Relaxed crystal structures

Li3Sc5Se8 (R-3m), relaxed in r2SCAN:
{"group": "R-3m", "cell": {"a": 7.692, "c": 18.999}, "sites": [["Li", "9d", 0.5, 0, 0.5], ["Sc", "3a", 0, 0, 0], ["Sc", "3b", 0, 0, 0.5], ["Sc", "9e", 0.5, 0, 0], ["Se", "6c", 0, 0, 0.252], ["Se", "18h", 0.1667, 0.8333, 0.0834]]}

TlSc4S3 (P63/mmc), relaxed in r2SCAN:
{"group": "P6_3/mmc", "cell": {"a": 3.644, "c": 26.988}, "sites": [["Tl", "2c", "1/3", "2/3", 0.25], ["Sc", "4e", 0, 0, 0.1661], ["Sc", "4f", "1/3", "2/3", 0.0584], ["S", "2a", 0, 0, 0], ["S", "4f", "1/3", "2/3", 0.6132]]}

Sc4GaS3 (R-3m), relaxed in r2SCAN:
{"group": "R-3m", "cell": {"a": 3.633, "c": 38.749}, "sites": [["Ga", "3a", 0, 0, 0], ["Sc", "6c", 0, 0, 0.1279], ["Sc", "6c", 0, 0, 0.3809], ["S", "6c", 0, 0, 0.2457], ["S", "3b", 0, 0, 0.5]]}

Sc4GaS3 (P63/mmc), relaxed in r2SCAN:
{"group": "P6_3/mmc", "cell": {"a": 3.619, "c": 26.174}, "sites": [["Ga", "2c", "1/3", "2/3", 0.25], ["Sc", "4e", 0, 0, 0.1749], ["Sc", "4f", "1/3", "2/3", 0.0592], ["S", "2a", 0, 0, 0], ["S", "4f", "1/3", "2/3", 0.6175]]}
